Relaxed structures from a DFT study of gaseous ScI; name: scandium monoiodide

They can include metastable forms and fragments. An ion may have rearranged or come apart. Learned potentials proposed many of the starting structures.

The neutral form of ScI (1 I and 1 Sc atoms, triplet), relaxed in ωB97X-D3(BJ):
2
pbc="F F F"
Sc 1.289 0.107 0.316
I -1.289 -0.107 -0.316

The cation of ScI (1 I and 1 Sc atoms, charge +1, doublet), relaxed in ωB97X-D3(BJ):
2
pbc="F F F"
Sc 1.237 0.082 0.311
I -1.237 -0.082 -0.311

The anion of ScI (1 I and 1 Sc atoms, charge -1, doublet), relaxed in ωB97X-D3(BJ):
2
pbc="F F F"
Sc 1.355 0.09 0.341
I -1.355 -0.09 -0.341
